Relaxed structures: amorphous Pb37Te63 oxide

A learned potential made each cell by melting and quenching, and DFT then relaxed it at 0 K.

A cell of the glass, with its volume free (O62Pb14Te24), relaxed in r2SCAN+rVV10:
100
Lattice="12.0537 0 0 0 12.0537 0 0 0 12.0537" pbc="T T T"
O 4.409 9.085 0.312
O 11.447 9.64 0.293
O 9.411 2.432 0.38
Pb 4.669 3.597 0.437
O 8.707 10.566 0.673
O 2.385 1.203 1.016
O 2.309 4.146 1.038
O 5.809 6.89 1.046
O 2.279 7.358 1.192
O 10.095 5.018 1.25
Te 7.804 1.881 1.375
O 4.968 12.052 1.509
O 11.914 2.669 1.737
Pb 11.689 6.975 1.773
O 9.671 8.082 1.879
Pb 8.082 6.268 1.988
Te 3.505 8.502 1.96
O 2.446 10.048 2.068
O 7.342 3.485 2.163
Te 11.369 0.935 2.333
Te 3.581 0.597 2.585
Te 1.638 3.687 2.707
O 7.462 8.875 2.728
Te 9.187 9.714 2.733
O 4.302 2.33 2.78
O 9.791 1.496 3.147
O 0.347 4.975 3.093
Te 6.02 10.374 3.25
O 7.593 11.356 3.404
Pb 10.178 4.107 3.714
O 2.908 5.005 3.707
O 0.299 0.873 3.914
Te 4.797 4.927 3.887
O 10.05 6.391 4.051
O 4.9 11.803 4.135
Pb 6.376 1.968 4.523
O 9.46 9.09 4.634
Te 1.312 10.45 4.57
O 4.874 6.58 4.749
O 0.089 8.099 4.676
O 2.638 9.188 5.002
O 5.985 9.566 4.987
O 4.91 3.697 5.294
Pb 6.966 7.519 5.307
Te 10.481 7.591 5.43
O 8.064 3.516 5.456
O 2.381 11.731 5.483
O 11.301 3.424 5.746
Pb 2.012 7.003 5.657
Pb 2.282 2.154 5.76
Pb 10.407 1.247 5.855
O 0.071 10.638 6.088
Pb 4.448 10.782 6.257
O 5.625 0.982 6.492
O 11.917 6.132 6.671
O 1.613 4.13 6.919
O 6.669 5.585 6.932
O 0.473 1.276 6.951
Te 7.947 4.038 7.234
Te 11.791 4.368 7.33
O 9.444 5.121 7.351
O 6.758 8.197 7.621
O 1.713 8.345 7.69
Te 0.617 11.599 7.686
O 9.197 2.101 7.761
O 10.985 8.806 7.834
O 3.268 1.681 7.855
Pb 9.15 10.211 8.124
Te 5.11 1.55 8.211
O 4.417 6.798 8.175
O 10.915 11.701 8.247
Pb 3.314 4.522 8.488
Te 6.263 6.676 8.571
Te 0.276 8.012 8.855
O 5.196 11.902 8.911
Pb 3.677 8.83 9.168
O 1.432 5.156 9.518
Te 8.9 1.893 9.638
O 8.663 0.029 9.801
O 0.58 9.739 9.817
O 10.65 2.283 10.191
O 5.679 7.955 10.274
O 9.415 9.331 10.28
O 2.221 7.633 10.412
Te 9.435 6.686 10.465
O 9.369 4.724 10.659
O 3.696 5.239 10.939
O 2.988 11.4 10.905
O 4.111 1.787 11.018
Te 2.273 1.087 11.176
Te 1.97 5.911 11.212
O 11.047 6.836 11.339
Pb 5.555 11.921 11.301
Te 10.019 10.725 11.408
O 0.605 11.844 11.634
Te 1.215 10.063 11.677
O 8.085 6.93 11.758
O 6.712 1.978 11.903
Te 10.638 3.83 11.889
Te 6.249 8.344 12.042

A cell of the glass, with its volume free (O62Pb14Te24), relaxed in r2SCAN+rVV10:
100
Lattice="12.0346 0 0 0 12.0346 0 0 0 12.0346" pbc="T T T"
Pb 5.431 5.726 0.079
O 0.415 11.09 0.113
Pb 10.91 6.036 0.373
O 0.595 1.851 0.536
O 1.104 5.632 0.455
O 3.509 10.018 0.576
O 0.107 8.342 0.709
O 6.517 7.683 0.818
Te 10.522 2.407 1.242
O 8.578 2.96 1.188
O 6.917 10.92 1.384
Pb 2.243 8.001 1.621
Te 2.752 11.455 1.594
O 11.213 4.008 1.872
Te 6.847 2.452 2.039
Pb 1.752 3.857 2.026
O 4.037 5.403 2.098
O 6.597 4.319 2.258
Pb 5.756 9.185 2.426
O 10.235 7.093 2.566
O 4.582 2.55 2.704
O 1.858 10.274 2.703
Te 8.043 6.571 2.799
O 4.169 11.791 2.885
O 2.073 1.421 3.222
O 7.974 8.4 3.31
Te 10.925 8.701 3.352
O 6.107 6.625 3.506
Te 5.054 5.005 3.601
O 0.542 7.892 3.654
O 7.493 2.191 3.817
Te 3.804 1.485 4.08
O 1.09 4.8 4.321
O 8.565 5.81 4.44
Te 0.694 0.205 4.457
O 11.457 1.653 4.566
O 3.598 6.011 4.679
O 6.392 9.916 4.882
Pb 8.232 11.837 4.908
O 3.287 3.296 4.978
Pb 11.053 5.77 5.096
Te 2.468 8.303 5.057
O 10.284 8.445 5.094
Pb 7.762 3.643 5.556
O 2.003 0.715 5.666
O 10.128 3.707 5.658
Te 2.374 4.879 5.66
O 1.668 9.919 5.684
Pb 7.937 8.296 5.766
O 11.605 11.513 6.051
O 8.906 1.531 6.222
O 1.652 7.069 6.216
O 4.029 8.585 6.202
Te 5.099 10.437 6.177
O 6.475 0.042 6.432
Te 10.702 2.103 6.429
O 8.845 10.403 6.685
O 5.731 2.582 7.004
O 0.52 3.671 7.334
Te 0.37 10.301 7.289
O 5.46 5.997 7.366
O 5.986 9.607 7.601
O 10.842 5.701 7.72
Pb 2.419 1.507 7.89
O 4.373 0.141 7.996
Te 6.026 1.048 8.033
Te 4.789 4.416 8.243
O 1.483 11.442 8.224
O 10.117 3.042 8.545
Te 11 7.418 8.455
Pb 4.667 7.847 8.503
Te 8.926 10.597 8.562
O 9.142 7.667 8.684
O 10.844 10.748 8.657
Te 7.788 5.894 8.763
O 8.511 0.314 8.933
Te 11.702 3.992 8.966
O 6.484 4.34 9.154
O 4.413 2.501 9.631
O 4.034 5.51 9.621
O 0.786 2.509 9.706
O 6.732 7.142 9.734
O 8.731 5.21 10.228
O 11.478 7.047 10.204
Pb 8.439 2.844 10.338
O 1.33 9.245 10.258
Pb 3.304 10.548 10.258
O 2.261 0.568 10.642
O 6.646 10.12 10.73
Te 0.428 0.944 10.914
Te 2.278 5.605 10.894
Te 11.844 9.511 11.286
O 5.098 0.269 11.426
O 10.461 2.803 11.435
Pb 7.935 8.327 11.355
Te 4.217 2.266 11.484
O 3.329 6.963 11.625
O 3.103 4.085 11.722
Te 6.873 11.682 11.726
O 5.876 3.015 11.931

A cell of the glass, with its volume free (O62Pb14Te24), relaxed in r2SCAN+rVV10:
100
Lattice="11.9915 0 0 0 11.9915 0 0 0 11.9915" pbc="T T T"
O 11.274 2.67 0.012
Te 9.534 1.578 0.103
O 1.746 3.736 0.112
O 8.771 9.885 0.337
Te 4.433 0.404 0.581
O 7.755 0.431 0.622
Te 10.818 5.408 0.74
O 9.598 6.836 0.836
O 8.719 3.052 0.939
Pb 3.825 4.293 0.867
O 0.305 6.669 0.855
O 3.106 6.527 1.415
O 10.317 0.651 1.515
O 3.701 1.94 1.467
Te 8.145 10.948 1.778
O 3.269 11.354 1.763
O 6.432 10.261 1.88
Pb 7.38 6.649 2.216
O 1.549 8.74 2.23
Pb 0.76 11.171 2.173
O 1.057 1.739 2.302
Te 1.533 6.896 2.381
O 10.936 4.884 2.526
Pb 4.328 9.421 2.734
Te 7.115 2.943 2.808
O 2.834 3.931 3.024
O 7.935 4.599 3.186
Te 2.624 2.096 3.309
O 8.228 1.647 3.507
Pb 10.553 2.024 3.616
O 8.937 7.246 3.683
Te 10.247 8.693 3.788
O 5.745 7.162 3.889
O 11.144 11.832 3.921
O 1.762 11.611 4.252
O 5.999 2.983 4.42
O 11.401 7.28 4.372
O 2.997 7.629 4.528
O 4.755 10.718 4.517
Pb 10.117 5.33 4.567
O 1.308 2.574 4.881
O 0.018 9.618 4.975
Te 4.476 6.56 5.126
O 9.242 9.466 5.125
Te 0.257 11.443 5.395
O 0.67 5.261 5.597
Pb 7.337 11.183 5.75
Te 3.818 11.77 5.752
Te 1.991 4.023 5.925
Pb 1.082 7.732 5.913
O 10.451 1.276 6.03
Te 6.393 3.069 6.377
O 8.261 3.086 6.396
Pb 7.491 7.235 6.459
O 6.066 4.872 6.559
O 5.105 7.613 6.552
O 2.788 10.548 6.708
O 5.337 11.785 6.91
O 10.197 7.729 7.243
O 7.723 9.444 7.32
O 1.221 3.166 7.469
O 8.195 0.362 7.551
Te 9.565 1.635 7.617
Te 9.731 9.481 7.628
O 2.662 5.896 7.738
Pb 4.702 9.785 8.448
O 11.892 9.769 8.507
O 10.636 0.265 8.7
O 7.769 6.731 8.695
Te 4.176 5.535 8.826
O 3.444 3.689 8.922
Te 10.024 5.431 8.899
Te 0.448 11.546 8.941
O 6.373 2.622 9.03
O 11.31 3.994 9.018
Pb 1.211 7.784 9.129
Te 1.332 3.945 9.243
Te 4.853 1.518 9.343
O 4.005 7.638 9.399
O 9.346 9.2 9.517
O 2.291 10.135 9.539
O 5.601 11.831 9.794
O 1.196 2.185 9.946
O 10.99 6.618 10.01
O 6.512 9.019 10.118
Pb 7.784 11.06 10.084
O 9.004 4.68 10.281
Te 7.603 7.516 10.384
O 3.422 5.631 10.657
O 0.201 11.441 10.788
O 6.266 6.257 10.923
Pb 6.998 3.964 10.961
O 3.081 0.116 11.225
O 4.789 2.065 11.17
O 2.112 8.032 11.267
Te 3.972 7.503 11.351
Te 2.3 10.231 11.429
Pb 10.611 8.741 11.463
O 4.111 9.636 11.543
Te 1.052 2.007 11.97

A cell of the glass, with its volume free (O62Pb14Te24), relaxed in r2SCAN+rVV10:
100
Lattice="12.1798 0 0 0 12.1798 0 0 0 12.1798" pbc="T T T"
O 4.247 5.585 0.025
Pb 5.789 0.978 0.136
O 4.913 3.168 0.151
Pb 2.578 3.557 0.209
Te 12.11 0.62 0.565
O 9.249 4.278 0.606
Te 9.05 10.937 0.775
O 7.973 0.274 0.872
O 4.497 8.283 1.048
O 2.053 6.976 1.719
O 11.062 1.605 1.921
O 0.544 4.588 1.93
O 2.333 1.852 2.078
Te 0.278 6.41 2.065
O 7.624 9.927 2.208
Te 9.225 3.937 2.432
Te 3.651 8.158 2.74
Pb 0.35 9.814 2.666
Te 6.023 10.792 2.668
O 7.396 4.586 2.761
Pb 8.461 7.495 2.8
O 10.954 11.288 2.836
Te 5.466 4.06 2.966
O 9.996 5.535 3.019
O 5.69 2.205 3.069
O 10.615 8.344 3.232
Te 3.091 0.49 3.438
O 2.933 4.213 3.379
O 4.492 6.691 3.44
O 1.501 11.705 3.383
Te 1.442 3.115 3.54
O 5.166 9.327 3.499
Te 11.018 0.769 3.792
O 9.137 0.673 3.921
O 0.456 6.629 4.008
O 6.487 11.643 4.25
O 2.473 1.82 4.661
O 5.442 4.352 4.804
O 10.52 2.939 4.853
O 7.953 7.966 4.876
Te 11.307 7.737 4.993
O 0.276 9.242 4.954
Pb 6.96 1.692 5.053
Te 8.981 10.994 5.238
O 3.405 11.626 5.186
Pb 3.546 5.528 5.29
O 1.037 4.032 5.381
O 10.704 11.697 5.669
Te 11.395 4.135 5.984
Pb 1.021 11.115 6.397
O 5.228 1.073 6.45
O 8.075 12.028 6.491
O 9.29 9.537 6.702
O 2.988 9.718 6.699
Te 4.576 11.468 6.661
Te 7.906 8.178 6.75
O 0.104 7.093 6.85
O 9.05 6.767 7.121
O 4.405 7.462 7.348
O 11.637 3.007 7.442
O 4.479 4.678 7.531
Pb 9.837 1.341 7.694
Te 2.817 8.402 8.019
O 3.452 12.088 8.068
O 2.407 2.763 8.179
Pb 1.748 5.138 8.235
Pb 8.659 4.779 8.356
Pb 4.612 2.314 8.496
Te 11.307 7.374 8.544
O 0.731 9.917 8.481
O 11.409 12.167 8.502
Te 5.207 6.05 8.59
O 10.784 5.526 8.702
O 7.97 8.511 9.143
O 3.735 9.225 9.415
Pb 7.43 11.188 9.423
Te 1.246 2.157 9.565
O 3.544 6.249 9.563
O 0.599 6.917 9.613
Te 11.696 10.742 9.676
O 8.7 0.986 9.84
O 5.507 4.404 9.919
O 9.766 3.456 10.055
O 1.085 3.99 10.125
O 7.962 5.84 10.162
Pb 3.434 11.37 10.295
O 5.621 12.174 10.302
O 2.745 1.79 10.68
O 10.171 7.453 10.688
O 5.61 7.395 10.769
Te 8.285 7.63 10.759
O 0.78 11.562 10.784
Pb 11.209 5.089 11.027
Te 9.062 2.197 11.27
O 7.196 2.733 11.328
Te 3.894 7.299 11.449
O 8.347 10.28 11.354
O 12.173 2.123 11.675
Te 6.059 4.539 11.7
O 10.545 11.997 11.952

A cell of the glass, with its volume free (O62Pb14Te24), relaxed in r2SCAN+rVV10:
100
Lattice="11.9742 0 0 0 11.9742 0 0 0 11.9742" pbc="T T T"
O 0.252 9.197 0.271
O 3.427 1.827 0.824
O 6.893 4.13 0.766
O 9.596 8.482 0.83
O 9.975 3.735 0.942
Pb 1.741 4.494 0.932
Pb 6.068 9.334 1.029
Te 11.465 7.671 1.192
Te 2.68 8.773 1.191
O 6.021 1.311 1.383
Te 7.54 2.508 1.428
O 1.736 7.138 1.367
O 7.037 7.294 1.718
Pb 5.316 5.651 1.898
Pb 0.476 11.339 1.87
O 0.29 2.759 2.143
O 4.219 8.21 2.133
O 4.356 11.269 2.223
O 0.035 5.42 2.311
O 9.323 5.784 2.34
Te 4.288 1.111 2.415
Te 10.531 4.307 2.655
O 1.834 9.622 2.669
Pb 8.631 11.122 2.927
O 2.148 0.893 3.111
Te 8.171 7.542 3.232
O 10.705 10.119 3.438
O 2.514 3.701 3.536
O 5.9 3.808 3.528
O 9.88 0.947 3.741
Te 1.159 2.405 3.802
O 7.154 9.106 3.819
Pb 1.707 6.154 4.264
O 7.137 6.3 4.267
Te 7.647 4.306 4.459
Pb 4.043 9.585 4.475
Te 11.3 8.876 4.725
O 4.011 5.536 4.898
O 0.15 4.663 5.024
Te 4.563 3.782 5.144
O 7.778 11.7 5.054
O 7.858 2.359 5.176
Te 9.327 1.201 5.507
O 9.647 8.574 5.498
O 10.596 2.728 5.633
O 9.296 5.263 5.602
O 2.71 10.964 5.835
O 6.337 4.368 5.936
O 2.719 7.867 5.951
O 5.437 8.077 6.099
O 11.942 10.042 6.073
Te 1.12 11.862 6.107
Te 6.043 0.715 6.176
O 2.198 1.78 6.165
Pb 7.433 9.535 6.206
O 5.449 10.877 6.278
Te 10.873 4.489 6.429
O 11.595 6.704 6.688
Te 4.102 7.082 6.915
O 3.817 3.857 7.109
O 4.577 1.148 7.531
O 7.267 0.697 7.554
Pb 7.779 5.982 7.579
O 8.65 3.835 7.669
Te 2.955 2.329 7.86
Te 10.855 7.853 7.987
O 1.091 11.8 7.962
O 1.223 3.696 8.147
Pb 3.883 10.795 8.199
O 4.059 8.221 8.53
Te 10.305 11.519 8.556
O 9.657 6.612 8.749
O 8.757 10.488 8.957
O 0.274 7.767 9.226
O 9.674 1.126 9.324
Te 8.041 3.222 9.321
O 5.957 10.025 9.259
Te 0.645 4.843 9.524
O 7.073 4.843 9.599
Te 5.867 8.212 9.676
O 4.037 3.178 9.834
O 2.368 5.601 9.926
Te 4.268 4.995 10.057
Pb 1.183 9.673 10.122
O 11.247 10.894 10.062
Pb 7.136 11.971 10.053
O 9.596 3.752 10.273
O 4.179 0.023 10.522
O 7.543 8.377 10.924
O 0.64 3.627 10.957
Te 9.257 9.257 11.026
Te 2.766 1.01 11.148
O 4.893 8.232 11.258
Pb 10.619 2.019 11.436
O 8.227 1.772 11.845
Pb 8.897 5.632 11.766
O 11.267 6.483 11.771
O 8.532 10.791 11.757
O 4.203 5.076 11.891
O 1.82 11.576 11.951

A cell of the glass, with its volume free (O62Pb14Te24), relaxed in r2SCAN+rVV10:
100
Lattice="12.1017 0 0 0 12.1017 0 0 0 12.1017" pbc="T T T"
Te 7.678 9.952 0.136
Pb 5.266 1.514 0.242
Pb 3.627 10.262 0.642
O 7.962 6.275 0.787
O 1.671 11.707 0.795
O 0.798 7.007 0.924
O 5.836 9.01 0.938
O 10.91 0.231 1.004
Pb 7.748 3.975 1.026
Pb 11.937 10.338 0.969
Te 11.525 3.521 1.34
O 8.848 8.921 1.3
O 7.51 11.331 1.334
O 10.198 4.902 1.399
Te 9.61 6.937 1.388
O 3.04 2.593 1.478
O 2.882 5.444 1.491
O 5.388 4.129 1.622
O 4.231 11.911 2.131
Te 5.321 7.687 2.18
Te 3.754 4.002 2.466
O 3.697 8.513 2.558
O 10.259 2.626 2.686
Te 1.49 6.507 2.669
Pb 2.059 0.748 2.891
O 0.431 5.01 2.907
O 0.001 7.938 3.094
O 9.17 7.013 3.21
O 8.023 4.122 3.266
O 11.622 10.558 3.318
Te 5.542 0.385 3.499
O 6.319 8.312 3.635
Pb 10.041 0.443 3.776
Pb 8.513 9.344 3.845
O 4.208 1.605 4.008
O 2.326 10.733 4.011
Te 9.63 3.86 4.198
Te 0.09 9.221 4.498
Te 7.365 6.231 4.64
O 5.129 11.064 4.77
O 11.886 1.002 5.003
O 9.167 2.282 5.083
O 6.485 1.384 5.178
Te 3.536 10.04 5.218
O 10.533 8.878 5.284
O 8.124 7.738 5.497
O 8.591 5.122 5.611
O 4.892 3.815 5.699
O 3.387 6.226 5.652
O 8.672 11.691 5.732
Te 1.188 4.592 5.841
O 0.228 6.264 5.853
O 2.414 2.591 6.055
O 6.102 6.314 6.148
Te 4.175 2.089 6.371
O 11.83 3.477 6.448
Te 7.805 1.061 6.478
Pb 10.119 6.955 6.694
O 3.004 11.045 6.713
Te 0.146 1.485 6.751
Te 4.601 5.403 6.796
O 0.139 11.268 7.247
Pb 6.964 9.496 7.286
Pb 1.843 7.31 7.36
O 6.618 12.022 7.537
O 10.572 1.372 7.642
O 1.831 5.008 7.584
O 4.9 8.453 7.789
O 4.44 2.803 8.144
O 11.722 8.118 8.302
Te 1.471 10.644 8.427
O 7.092 5.18 8.605
O 8.232 7.811 8.624
Pb 10.114 11.411 8.588
O 2.038 0.091 9.243
Te 6.932 3.092 9.222
O 3.352 6.833 9.29
O 6.414 10.227 9.425
Te 5.482 11.877 9.434
Te 4.485 8.267 9.593
Pb 10.709 3.123 9.759
Te 7.675 6.498 9.805
O 12.043 10.454 9.765
Pb 3.576 3.771 10.004
O 6.731 1.136 10.07
Te 11.464 8.488 10.109
O 8.507 3.335 10.201
O 10.372 0.881 10.272
O 5.949 7.196 10.3
O 5.808 3.697 10.589
O 11.488 6.445 10.58
O 1.143 8.275 10.707
O 3.607 1.75 10.922
Pb 1.492 1.177 11.257
Te 1.125 6.127 11.32
O 5.149 11.499 11.324
O 9.293 10.912 11.401
O 0.439 4.402 11.825
Te 9.495 0.697 11.967
O 10.465 2.716 12.044
